Relaxed structures from a DFT study of Os on Si's site in Si3N4 (P63/m)

They can include metastable forms and reference structures, such as a clean host or a free molecule. Learned potentials proposed many of the starting structures, and made any amorphous part.

A periodic cell (N96OsSi71, charge +1, net moment 1 μB), relaxed in HSE06:
168
Lattice="0 -13.1593 0 11.3963 -6.5797 0 -3.7988 6.5797 11.6104" pbc="T T T"
Si 6.204 -7.752 0.625
N 8.618 -15.327 0.733
Si 5.386 -14.676 0.726
Si 10.026 -14.318 0.739
N 5.202 -12.953 0.728
N 1.372 -11.192 0.725
N 8.978 -11.183 0.741
Si -0.216 -10.504 0.729
Si 7.391 -10.494 0.728
N -0.002 -8.79 0.735
N 4.816 -8.762 0.704
N 7.598 -8.769 0.74
Si 1.588 -8.109 0.724
Si 9.196 -8.092 0.717
N 1.408 -6.384 0.723
N 8.98 -6.374 0.723
N 5.162 -4.565 0.696
Si 3.568 -3.889 0.712
N 1.038 -2.182 0.714
N 3.795 -2.181 0.727
Si 2.423 -1.141 0.72
N 6.157 -6.703 2.003
Si 5.999 -4.968 2.144
N 10.373 -17.606 2.188
Si 7.815 -15.799 2.184
N 6.222 -15.126 2.181
N 2.394 -13.355 2.173
N 10.011 -13.371 2.184
Si 5.169 -12.008 2.176
Si 9.827 -11.654 2.177
Si 2.212 -11.632 2.173
N 3.804 -10.955 2.179
N 6.585 -11 2.179
Si 4.017 -9.24 2.169
N 2.43 -8.55 2.173
N 10.079 -8.513 2.159
Si 1.388 -5.44 2.176
Si 8.945 -5.419 2.161
N 0.012 -4.391 2.177
N 2.782 -4.408 2.172
N 7.598 -4.354 2.184
Si 0.251 -2.685 2.164
N 8.622 -15.311 3.634
Si 5.387 -14.673 3.63
Si 10.036 -14.311 3.637
N 5.205 -12.951 3.63
N 1.377 -11.185 3.623
N 8.993 -11.235 3.634
Si 7.403 -10.592 3.632
Si -0.21 -10.497 3.626
N 7.752 -8.868 3.628
N 0.005 -8.786 3.631
N 4.817 -8.723 3.63
Si 1.598 -8.109 3.63
Si 9.31 -8.103 3.626
Os 6.425 -7.596 3.629
N 1.416 -6.384 3.629
N 8.819 -6.415 3.627
N 5.169 -4.615 3.63
Si 3.575 -3.904 3.628
N 1.038 -2.182 3.624
N 3.802 -2.193 3.627
Si 2.43 -1.145 3.62
Si 5.169 -12.008 5.083
Si 2.212 -11.631 5.072
N 3.805 -10.955 5.077
N 6.585 -11 5.085
Si 4.017 -9.24 5.091
N 2.43 -8.55 5.086
N -1.386 -6.792 5.091
Si 1.388 -5.44 5.083
Si 8.945 -5.418 5.094
Si -1.57 -5.076 5.092
Si 6 -4.968 5.115
N 0.012 -4.392 5.079
N 2.782 -4.408 5.084
N 7.598 -4.353 5.078
Si 0.25 -2.686 5.083
Si 7.816 -2.639 5.083
N 6.222 -1.966 5.081
N -1.318 -1.933 5.094
N 2.394 -0.196 5.067
N -1.024 2.134 5.065
N 6.157 -6.703 5.256
N 8.618 -15.325 6.535
N 5.202 -12.953 6.531
N 1.371 -11.189 6.519
N 8.978 -11.186 6.529
Si -0.217 -10.502 6.523
Si 7.392 -10.495 6.536
N -0.002 -8.788 6.527
N 7.598 -8.77 6.517
Si 1.589 -8.109 6.536
Si 9.195 -8.092 6.536
Si -1.369 -7.737 6.541
N 1.409 -6.384 6.536
N 8.979 -6.374 6.532
Si 3.568 -3.889 6.543
N 1.038 -2.183 6.532
N 3.795 -2.181 6.527
Si 5.386 -1.516 6.534
Si 2.422 -1.142 6.516
N 4.816 -8.763 6.556
Si 6.205 -7.753 6.633
N 5.163 -4.564 6.563
Si 5.174 -12.006 7.982
N 3.794 -10.969 7.986
N 6.578 -10.985 7.982
Si 4 -9.259 8.003
N 2.421 -8.553 7.99
N -1.404 -6.783 7.984
N 6.18 -6.775 8.04
Si 1.376 -5.432 7.986
Si -1.59 -5.061 7.986
Si 6 -5.048 8.007
N -0.002 -4.389 7.978
N 2.772 -4.404 7.991
N 7.592 -4.383 7.983
Si 0.214 -2.678 7.975
Si 7.807 -2.668 7.983
N -1.372 -1.967 7.979
N 6.224 -1.964 7.982
N 2.384 -0.197 7.959
Si -2.429 1.154 7.988
Si 2.202 1.524 7.971
N -1.025 2.166 7.974
Si 7.382 -10.49 9.437
N -0.005 -8.772 9.434
N 4.815 -8.758 9.45
N 7.592 -8.774 9.436
Si 1.586 -8.1 9.439
Si -1.381 -7.73 9.434
N 1.407 -6.376 9.437
N -2.43 -4.609 9.432
Si 3.581 -3.905 9.44
N 1.016 -2.177 9.423
N 3.794 -2.19 9.432
Si -2.213 -1.521 9.432
Si 5.387 -1.518 9.431
Si 2.413 -1.153 9.394
N -2.397 0.201 9.433
N 5.202 0.205 9.431
N 1.365 1.978 9.417
Si -0.221 2.675 9.425
N -2.781 4.407 9.43
Si 6.213 -7.734 9.475
N 5.166 -4.602 9.454
N 2.381 -0.195 10.829
Si 5.168 -12.005 10.878
N 3.792 -10.964 10.891
N 6.574 -10.994 10.888
Si 4.005 -9.25 10.897
N 2.424 -8.545 10.89
N -1.412 -6.779 10.881
N 6.192 -6.781 10.911
Si 1.376 -5.428 10.886
Si -1.595 -5.059 10.881
Si 6.008 -5.057 10.897
N -0.004 -4.39 10.88
N 2.778 -4.403 10.894
N 7.597 -4.387 10.887
Si 0.202 -2.68 10.868
Si 7.814 -2.674 10.88
N -1.378 -1.975 10.88
N 6.228 -1.964 10.883
Si -2.424 1.148 10.885
Si 2.199 1.532 10.863
N -1.027 2.174 10.876

A periodic cell (N96OsSi71), relaxed in HSE06:
168
Lattice="0 -13.1593 0 11.3963 -6.5797 0 -3.7988 6.5797 11.6104" pbc="T T T"
N 8.62 -15.329 0.732
Si 5.387 -14.676 0.726
Si 10.03 -14.324 0.736
N 5.197 -12.955 0.724
N 1.371 -11.195 0.724
N 8.978 -11.18 0.742
Si -0.218 -10.509 0.731
Si 7.386 -10.483 0.731
N 0.002 -8.795 0.735
N 4.819 -8.789 0.698
N 7.588 -8.759 0.738
Si 1.596 -8.115 0.728
Si 9.187 -8.092 0.72
Si 6.176 -7.732 0.652
N 1.412 -6.387 0.723
N 8.986 -6.373 0.722
N 5.172 -4.535 0.691
Si 3.575 -3.887 0.713
N 1.042 -2.186 0.711
N 3.794 -2.177 0.726
Si 2.422 -1.14 0.72
N 6.09 -6.686 1.977
Si 5.998 -4.996 2.144
N 10.37 -17.613 2.19
Si 7.814 -15.802 2.185
N 6.228 -15.111 2.18
N 2.389 -13.354 2.172
N 10.02 -13.377 2.179
Si 5.167 -12.008 2.175
Si 9.829 -11.661 2.175
Si 2.218 -11.627 2.173
N 3.806 -10.955 2.175
N 6.592 -11.017 2.176
Si 4.046 -9.231 2.19
N 2.438 -8.555 2.174
N 10.093 -8.503 2.153
Si 1.395 -5.44 2.176
Si 8.93 -5.423 2.164
N 0.015 -4.394 2.175
N 2.786 -4.405 2.172
N 7.597 -4.349 2.184
Si 0.254 -2.687 2.163
N 8.624 -15.307 3.633
Si 5.388 -14.672 3.63
Si 10.041 -14.314 3.636
N 5.198 -12.951 3.629
N 8.994 -11.269 3.633
N 1.377 -11.187 3.623
Si 7.408 -10.601 3.631
Si -0.211 -10.502 3.626
N 7.805 -8.918 3.627
N 0.01 -8.789 3.631
N 4.855 -8.733 3.629
Si 1.608 -8.113 3.629
Si 9.314 -8.119 3.626
Os 6.529 -7.592 3.629
N 1.419 -6.386 3.629
N 8.8 -6.43 3.628
N 5.181 -4.585 3.63
Si 3.589 -3.904 3.628
N 1.042 -2.186 3.624
N 3.802 -2.188 3.626
Si 2.43 -1.144 3.621
Si 5.167 -12.008 5.083
Si 2.218 -11.627 5.072
N 3.806 -10.955 5.079
N 6.592 -11.017 5.086
Si 4.046 -9.231 5.069
N 2.439 -8.554 5.084
N -1.376 -6.797 5.094
Si 1.394 -5.441 5.082
Si 8.93 -5.423 5.092
Si -1.568 -5.082 5.092
Si 5.999 -4.995 5.116
N 0.015 -4.395 5.08
N 2.786 -4.406 5.084
N 7.598 -4.348 5.079
Si 0.253 -2.688 5.084
Si 7.815 -2.641 5.081
N 6.228 -1.952 5.081
N -1.304 -1.924 5.099
N 2.388 -0.195 5.068
N -1.027 2.127 5.063
N 6.09 -6.686 5.282
N 8.62 -15.326 6.536
N 5.197 -12.955 6.533
N 1.37 -11.193 6.52
N 8.977 -11.183 6.526
Si -0.218 -10.507 6.521
Si 7.386 -10.483 6.531
N 0.002 -8.793 6.527
N 7.587 -8.76 6.518
Si 1.597 -8.114 6.53
Si 9.186 -8.092 6.533
Si -1.365 -7.742 6.541
N 1.412 -6.387 6.534
N 8.985 -6.373 6.534
Si 3.576 -3.887 6.543
N 1.042 -2.189 6.535
N 3.794 -2.177 6.526
Si 5.387 -1.517 6.533
Si 2.42 -1.141 6.517
N 4.82 -8.789 6.561
Si 6.176 -7.731 6.606
N 5.173 -4.533 6.569
Si 5.174 -12.009 7.982
N 3.791 -10.978 7.993
N 6.578 -10.988 7.981
Si 4.002 -9.268 7.999
N 2.423 -8.557 7.99
N -1.404 -6.785 7.984
N 6.167 -6.776 8.042
Si 1.378 -5.433 7.983
Si -1.592 -5.061 7.982
Si 5.998 -5.049 8.001
N -0.003 -4.392 7.974
N 2.774 -4.406 7.989
N 7.593 -4.385 7.988
Si 0.211 -2.679 7.975
Si 7.806 -2.67 7.982
N -1.375 -1.97 7.978
N 6.226 -1.96 7.983
N 2.377 -0.201 7.962
Si -2.43 1.152 7.987
Si 2.2 1.52 7.974
N -1.026 2.167 7.975
Si 7.379 -10.489 9.435
N -0.005 -8.772 9.434
N 4.815 -8.765 9.45
N 7.59 -8.774 9.438
Si 1.588 -8.101 9.436
Si -1.382 -7.732 9.434
N 1.408 -6.378 9.434
N -2.432 -4.611 9.43
Si 3.582 -3.906 9.44
N 1.014 -2.185 9.422
N 3.793 -2.191 9.429
Si -2.213 -1.524 9.432
Si 5.386 -1.519 9.432
Si 2.407 -1.155 9.4
N -2.394 0.2 9.434
N 5.203 0.203 9.433
N 1.364 1.979 9.417
Si -0.219 2.674 9.425
N -2.782 4.405 9.43
Si 6.208 -7.735 9.468
N 5.168 -4.6 9.455
N 2.367 -0.197 10.826
Si 5.166 -12.007 10.88
N 3.792 -10.967 10.889
N 6.574 -10.996 10.887
Si 4.005 -9.254 10.896
N 2.427 -8.541 10.888
N -1.418 -6.781 10.879
N 6.192 -6.783 10.91
Si 1.377 -5.429 10.885
Si -1.597 -5.061 10.88
Si 6.006 -5.059 10.898
N -0.007 -4.398 10.871
N 2.779 -4.407 10.893
N 7.597 -4.389 10.888
Si 0.203 -2.688 10.872
Si 7.812 -2.676 10.88
N -1.378 -1.98 10.879
N 6.226 -1.966 10.885
Si -2.421 1.147 10.886
Si 2.196 1.529 10.869
N -1.027 2.175 10.877

A periodic cell (N96OsSi71, charge -1, net moment 1 μB), relaxed in HSE06:
168
Lattice="0 -13.1593 0 11.3963 -6.5797 0 -3.7988 6.5797 11.6104" pbc="T T T"
Os 10.87 -16.753 0.727
N 8.782 -15.47 0.726
Si 5.408 -14.669 0.723
Si 2.423 -14.276 0.726
Si 10.016 -14.188 0.724
N 5.201 -12.951 0.721
N 8.976 -11.155 0.723
N 1.354 -11.104 0.726
Si 7.372 -10.494 0.721
N 4.828 -8.769 0.726
N 7.583 -8.788 0.724
N 0.1 -8.386 0.722
Si 9.172 -8.112 0.726
Si 1.722 -7.972 0.727
Si 6.216 -7.737 0.727
N 8.921 -6.415 0.728
N 1.564 -6.255 0.73
N 5.14 -4.616 0.729
Si 3.578 -3.874 0.731
N 3.811 -2.165 0.728
N 1.021 -2.15 0.726
Si 2.158 -11.594 2.146
Si 7.843 -15.881 2.183
N 6.276 -15.112 2.16
N 2.389 -13.336 2.178
N 9.898 -13.318 2.204
Si 5.156 -12.004 2.172
Si 9.8 -11.595 2.186
N 3.79 -10.963 2.185
N 6.577 -11.006 2.17
Si 4.024 -9.26 2.182
N 2.476 -8.495 2.187
N 10.015 -8.548 2.185
N 6.161 -6.791 2.18
Si 8.927 -5.489 2.204
Si 1.404 -5.378 2.19
Si 5.979 -5.068 2.177
N 0.004 -4.365 2.178
N 7.564 -4.41 2.174
N 2.78 -4.338 2.201
Si 0.214 -2.646 2.178
N 10.337 -17.783 2.364
N 8.624 -15.353 3.633
Si 5.417 -14.67 3.617
Si 10.013 -14.319 3.623
N 5.212 -12.954 3.62
N 8.975 -11.156 3.638
Si 7.374 -10.499 3.621
N -0.013 -8.797 3.607
N 4.831 -8.768 3.636
N 7.58 -8.795 3.624
Si 1.582 -8.106 3.616
Si 9.167 -8.124 3.645
Si 6.22 -7.736 3.633
N 1.399 -6.37 3.619
N 5.164 -4.606 3.635
Si 3.594 -3.875 3.644
N 1.025 -2.156 3.632
N 3.819 -2.167 3.631
Si 2.429 -1.126 3.622
N 1.402 -11.158 3.652
Si -0.216 -10.547 3.654
N 8.891 -6.432 3.677
Si 5.178 -12.013 5.075
Si 2.219 -11.631 5.084
N 3.81 -10.965 5.091
N 6.584 -11.005 5.069
Si 4.012 -9.253 5.078
N 2.426 -8.544 5.074
N -1.406 -6.786 5.074
N 6.173 -6.788 5.085
Si 1.381 -5.428 5.075
Si 8.969 -5.446 5.091
Si -1.584 -5.057 5.076
Si 6.007 -5.064 5.08
N 0.007 -4.384 5.072
N 2.779 -4.399 5.082
N 7.596 -4.392 5.09
Si 0.215 -2.668 5.079
Si 7.816 -2.683 5.084
N -1.373 -1.977 5.091
N 6.235 -1.97 5.074
N 2.396 -0.197 5.085
N -1.015 2.141 5.126
N 8.621 -15.331 6.532
N 5.196 -12.967 6.516
N 1.383 -11.183 6.542
N 8.983 -11.187 6.523
Si -0.209 -10.496 6.547
Si 7.39 -10.501 6.514
N 0.003 -8.778 6.531
N 4.818 -8.756 6.531
N 7.595 -8.781 6.53
Si 1.594 -8.105 6.528
Si 9.186 -8.105 6.543
Si -1.373 -7.732 6.529
Si 6.218 -7.737 6.534
N 1.409 -6.38 6.525
N 5.173 -4.611 6.53
Si 3.588 -3.91 6.534
N 1.018 -2.17 6.53
N 3.797 -2.197 6.532
Si 5.39 -1.525 6.523
Si 2.419 -1.15 6.53
N 8.995 -6.384 6.554
N 6.585 -11.021 7.937
Si 5.172 -12.026 7.976
N 3.8 -10.973 7.983
Si 4.016 -9.264 7.979
N 2.437 -8.546 7.981
N -1.397 -6.778 7.975
N 6.186 -6.785 7.985
Si 1.378 -5.431 7.976
Si -1.579 -5.052 7.979
Si 6.01 -5.057 7.98
N 0.011 -4.385 7.965
N 2.783 -4.422 7.976
N 7.602 -4.384 7.987
Si 0.212 -2.671 7.983
Si 7.815 -2.668 7.984
N -1.374 -1.966 7.995
N 6.226 -1.979 7.973
N 2.374 -0.207 7.982
Si -2.418 1.151 7.995
Si 2.21 1.518 7.988
N -1.019 2.18 7.998
Si 7.382 -10.546 9.409
N 4.824 -8.774 9.429
N 0.021 -8.747 9.435
Si 1.619 -8.09 9.439
Si -1.368 -7.707 9.44
Si 6.213 -7.739 9.437
N 1.415 -6.373 9.43
N -2.397 -4.58 9.411
N 5.173 -4.577 9.417
Si 3.573 -3.918 9.43
N 1.033 -2.189 9.426
N 3.781 -2.215 9.434
Si 5.369 -1.545 9.419
Si 2.42 -1.155 9.431
N 5.095 0.147 9.39
N 1.367 1.975 9.435
Si -0.203 2.704 9.431
N -2.773 4.425 9.431
N 7.584 -8.796 9.453
Si -2.218 -1.525 9.452
N -2.403 0.21 9.452
N 6.539 -11.201 10.7
N 3.767 -10.99 10.895
Si 4.045 -9.302 10.879
N 2.477 -8.532 10.898
N -1.409 -6.757 10.884
N 6.097 -6.737 10.856
Si 1.357 -5.424 10.881
Si -1.64 -5.015 10.917
Si 6.001 -5.015 10.871
N -0.009 -4.383 10.874
N 2.778 -4.426 10.881
N 7.6 -4.365 10.883
Si 0.225 -2.68 10.88
Si 7.812 -2.646 10.885
N 6.216 -1.969 10.878
N -1.322 -1.915 10.879
N 2.363 -0.211 10.885
Si 5.129 1.091 10.862
Si -2.395 1.202 10.88
Si 2.181 1.512 10.891
N -1.019 2.242 10.873

A periodic cell (N96OsSi71, charge +1, net moment 1 μB), relaxed in DD-r2SCAN (24.8% exact exchange):
168
Lattice="0 -13.1054 0 11.3496 -6.5527 0 -3.7832 6.5527 11.5686" pbc="T T T"
Si 6.176 -7.722 0.623
N 8.58 -15.265 0.731
Si 5.362 -14.613 0.724
Si 9.982 -14.261 0.737
N 5.18 -12.897 0.726
N 1.367 -11.147 0.723
N 8.942 -11.138 0.739
Si -0.213 -10.46 0.726
Si 7.362 -10.45 0.726
N -0.003 -8.753 0.732
N 4.793 -8.727 0.702
N 7.566 -8.732 0.737
Si 1.58 -8.072 0.721
Si 9.157 -8.056 0.715
N 1.402 -6.355 0.721
N 8.943 -6.345 0.721
N 5.143 -4.546 0.694
Si 3.555 -3.873 0.71
N 1.031 -2.174 0.712
N 3.779 -2.172 0.725
Si 2.41 -1.138 0.717
N 6.131 -6.678 1.995
Si 5.974 -4.95 2.136
N 10.332 -17.53 2.18
Si 7.78 -15.734 2.177
N 6.193 -15.062 2.173
N 2.384 -13.304 2.165
N 9.969 -13.318 2.177
Si 5.149 -11.957 2.168
Si 2.203 -11.587 2.166
Si 9.787 -11.609 2.169
N 6.559 -10.952 2.172
N 3.787 -10.91 2.171
Si 3.994 -9.203 2.159
N 2.416 -8.514 2.166
N 10.035 -8.477 2.152
Si 1.384 -5.415 2.168
Si 8.91 -5.394 2.154
N 0.012 -4.373 2.169
N 2.773 -4.388 2.165
N 7.566 -4.337 2.176
Si 0.247 -2.674 2.157
N 8.584 -15.249 3.621
Si 5.363 -14.61 3.618
Si 9.992 -14.254 3.625
N 5.182 -12.895 3.617
N 8.957 -11.19 3.622
N 1.372 -11.141 3.61
Si -0.207 -10.454 3.614
Si 7.376 -10.549 3.619
N 7.722 -8.831 3.615
N 0.004 -8.749 3.618
N 4.789 -8.691 3.617
Si 1.589 -8.073 3.617
Si 9.271 -8.065 3.614
Os 6.392 -7.57 3.616
N 1.41 -6.355 3.617
N 8.791 -6.385 3.615
N 5.15 -4.598 3.617
Si 3.563 -3.888 3.616
N 1.032 -2.175 3.611
N 3.786 -2.184 3.614
Si 2.417 -1.143 3.608
N 2.383 -0.198 5.049
N -1.018 2.129 5.047
Si 5.149 -11.956 5.065
Si 2.202 -11.587 5.054
N 6.559 -10.952 5.066
N 3.787 -10.91 5.06
Si 3.994 -9.203 5.075
N 2.416 -8.514 5.069
N -1.381 -6.766 5.073
Si 1.384 -5.415 5.065
Si 8.91 -5.394 5.075
Si -1.563 -5.057 5.074
Si 5.975 -4.95 5.098
N 0.011 -4.374 5.062
N 2.773 -4.388 5.067
N 7.566 -4.336 5.061
Si 0.246 -2.675 5.065
Si 7.781 -2.628 5.065
N 6.194 -1.956 5.063
N -1.315 -1.925 5.075
N 6.131 -6.677 5.238
N 8.58 -15.263 6.512
N 5.18 -12.897 6.508
N 1.366 -11.144 6.496
N 8.942 -11.141 6.505
Si -0.214 -10.458 6.501
Si 7.363 -10.452 6.513
N -0.003 -8.752 6.505
N 4.794 -8.728 6.533
N 7.566 -8.733 6.494
Si 1.58 -8.072 6.514
Si 9.156 -8.056 6.513
Si -1.366 -7.707 6.517
N 1.402 -6.355 6.513
N 8.942 -6.345 6.508
N 5.144 -4.546 6.54
Si 3.556 -3.873 6.521
N 1.03 -2.175 6.509
N 3.779 -2.172 6.504
Si 5.362 -1.507 6.511
Si 2.409 -1.139 6.493
Si 6.177 -7.722 6.61
N -0.003 -4.371 7.95
Si 0.209 -2.666 7.947
N 2.374 -0.199 7.931
Si 2.193 1.515 7.943
N -1.02 2.16 7.946
Si 5.154 -11.955 7.954
N 3.778 -10.924 7.958
N 6.552 -10.938 7.953
Si 3.98 -9.22 7.975
N 2.409 -8.517 7.962
N -1.399 -6.757 7.956
N 6.154 -6.75 8.011
Si 1.371 -5.407 7.958
Si -1.583 -5.043 7.957
Si 5.976 -5.029 7.979
N 2.762 -4.384 7.962
N 7.56 -4.365 7.955
Si 7.772 -2.656 7.955
N -1.369 -1.957 7.951
N 6.195 -1.955 7.954
Si -2.418 1.152 7.96
Si 7.354 -10.447 9.403
N -0.006 -8.736 9.4
N 4.793 -8.723 9.416
N 7.56 -8.738 9.403
Si 1.578 -8.064 9.405
Si -1.378 -7.7 9.4
Si 6.185 -7.704 9.441
N 1.401 -6.347 9.404
N -2.419 -4.59 9.398
N 5.146 -4.584 9.421
Si 3.568 -3.889 9.407
N 1.009 -2.169 9.389
N 3.778 -2.181 9.398
Si -2.205 -1.512 9.399
Si 5.363 -1.509 9.397
Si 2.401 -1.15 9.36
N -2.388 0.203 9.399
N 5.179 0.207 9.398
N 1.361 1.969 9.383
Si -0.218 2.664 9.391
N -2.772 4.388 9.397
Si 5.148 -11.953 10.839
N 6.548 -10.947 10.849
N -1.407 -6.754 10.842
Si 1.371 -5.403 10.847
Si -1.588 -5.041 10.843
N -0.005 -4.372 10.841
N 7.564 -4.368 10.848
Si 0.197 -2.669 10.828
Si 7.778 -2.662 10.841
N -1.376 -1.965 10.841
N 6.199 -1.955 10.844
N 2.37 -0.197 10.79
Si -2.413 1.146 10.846
Si 2.19 1.523 10.823
N -1.022 2.167 10.838
N 3.776 -10.919 10.851
Si 3.985 -9.211 10.858
N 2.411 -8.509 10.851
N 6.166 -6.755 10.873
Si 5.983 -5.039 10.859
N 2.767 -4.383 10.855

A periodic cell (N96OsSi71), relaxed in DD-r2SCAN (24.8% exact exchange):
168
Lattice="0 -13.1054 0 11.3496 -6.5527 0 -3.7832 6.5527 11.5686" pbc="T T T"
Si 6.149 -7.699 0.649
N 8.581 -15.265 0.73
Si 5.363 -14.611 0.724
Si 9.985 -14.265 0.734
N 5.175 -12.897 0.723
N 1.366 -11.149 0.722
N 8.942 -11.133 0.74
Si -0.215 -10.464 0.729
Si 7.358 -10.438 0.731
N 0 -8.756 0.732
N 4.796 -8.751 0.696
N 7.556 -8.721 0.737
Si 1.587 -8.077 0.726
Si 9.148 -8.054 0.719
N 1.405 -6.357 0.721
N 8.948 -6.342 0.72
N 5.151 -4.514 0.688
Si 3.562 -3.869 0.711
N 1.035 -2.177 0.709
N 3.777 -2.166 0.725
Si 2.409 -1.136 0.718
N 6.066 -6.658 1.968
N 10.049 -8.466 2.146
Si 5.972 -4.975 2.135
N 10.328 -17.536 2.182
Si 7.779 -15.735 2.178
N 6.199 -15.047 2.173
N 2.377 -13.301 2.165
N 9.978 -13.323 2.172
Si 5.147 -11.954 2.168
Si 2.208 -11.581 2.166
Si 9.789 -11.614 2.168
N 6.565 -10.968 2.17
N 3.788 -10.909 2.167
Si 4.023 -9.192 2.181
N 2.423 -8.517 2.167
Si 1.39 -5.414 2.169
Si 8.895 -5.397 2.157
N 0.015 -4.375 2.168
N 2.776 -4.384 2.165
N 7.565 -4.33 2.177
Si 0.25 -2.674 2.155
N 8.586 -15.244 3.621
Si 5.364 -14.607 3.618
Si 9.997 -14.255 3.624
N 5.175 -12.894 3.617
N 8.959 -11.224 3.621
N 1.372 -11.14 3.61
Si 7.381 -10.556 3.619
Si -0.209 -10.457 3.614
N 7.776 -8.882 3.615
N 0.008 -8.751 3.619
N 4.824 -8.7 3.617
Si 1.599 -8.076 3.617
Si 9.276 -8.08 3.614
Os 6.495 -7.566 3.617
N 1.413 -6.356 3.617
N 8.773 -6.398 3.615
N 5.161 -4.567 3.617
Si 3.577 -3.887 3.616
N 1.035 -2.178 3.611
N 3.785 -2.178 3.614
Si 2.417 -1.14 3.608
N -1.022 2.123 5.046
Si 5.147 -11.954 5.065
Si 2.208 -11.581 5.055
N 6.565 -10.968 5.067
N 3.788 -10.91 5.063
Si 4.023 -9.192 5.053
N 2.424 -8.517 5.067
N -1.372 -6.77 5.077
Si 1.39 -5.414 5.064
Si 8.896 -5.397 5.074
Si -1.561 -5.062 5.074
Si 5.973 -4.974 5.1
N 0.014 -4.375 5.062
N 2.777 -4.385 5.067
N 7.565 -4.33 5.061
Si 0.249 -2.675 5.067
Si 7.779 -2.629 5.063
N -1.301 -1.914 5.082
N 6.199 -1.941 5.063
N 2.377 -0.195 5.051
N 6.066 -6.657 5.265
N 8.581 -15.262 6.513
N 5.175 -12.897 6.51
N 1.365 -11.146 6.497
N 8.941 -11.136 6.504
Si -0.216 -10.462 6.498
Si 7.357 -10.439 6.508
N 0.001 -8.755 6.506
N 4.797 -8.751 6.539
N 7.555 -8.721 6.495
Si 1.588 -8.076 6.509
Si 9.147 -8.054 6.51
Si -1.363 -7.711 6.518
N 1.405 -6.356 6.512
N 8.948 -6.342 6.511
N 5.153 -4.513 6.547
Si 3.563 -3.869 6.521
N 1.034 -2.18 6.512
N 3.777 -2.166 6.503
Si 5.363 -1.506 6.511
Si 2.407 -1.137 6.494
Si 6.148 -7.699 6.584
N -0.004 -4.372 7.947
Si 0.206 -2.666 7.947
N -1.373 -1.958 7.95
N 2.366 -0.2 7.934
Si 2.191 1.513 7.945
N -1.021 2.161 7.947
Si 5.153 -11.955 7.954
N 3.775 -10.93 7.965
N 6.552 -10.939 7.953
Si 3.982 -9.227 7.971
N 2.41 -8.519 7.962
N -1.4 -6.757 7.956
N 6.141 -6.748 8.015
Si 1.373 -5.406 7.955
Si -1.586 -5.041 7.954
Si 5.973 -5.029 7.974
N 2.763 -4.384 7.962
N 7.561 -4.365 7.96
Si 7.77 -2.657 7.954
N 6.197 -1.949 7.955
Si -2.419 1.152 7.959
Si 7.351 -10.444 9.402
N -0.006 -8.733 9.401
N 4.792 -8.728 9.417
N 7.558 -8.736 9.404
Si 1.58 -8.063 9.404
Si -1.379 -7.7 9.401
Si 6.18 -7.703 9.435
N 1.401 -6.347 9.402
N -2.422 -4.591 9.396
N 5.148 -4.579 9.422
Si 3.568 -3.887 9.408
N 1.006 -2.175 9.388
N 3.776 -2.179 9.396
Si -2.207 -1.513 9.399
Si 5.361 -1.508 9.399
Si 2.395 -1.15 9.366
N -2.386 0.204 9.401
N 5.181 0.207 9.399
N 1.36 1.973 9.383
Si -0.217 2.665 9.392
N -2.774 4.388 9.397
Si 5.146 -11.953 10.841
N 6.548 -10.947 10.848
N -1.413 -6.754 10.841
Si 1.372 -5.402 10.847
Si -1.591 -5.041 10.841
N -0.008 -4.378 10.832
N 7.565 -4.369 10.85
Si 0.198 -2.674 10.833
Si 7.776 -2.662 10.842
N -1.376 -1.968 10.84
N 6.197 -1.955 10.846
N 2.356 -0.196 10.787
Si -2.411 1.146 10.847
Si 2.187 1.523 10.829
N -1.022 2.17 10.838
N 3.775 -10.92 10.85
Si 3.985 -9.213 10.858
N 2.414 -8.503 10.85
N 6.165 -6.756 10.872
Si 5.981 -5.038 10.86
N 2.769 -4.385 10.855
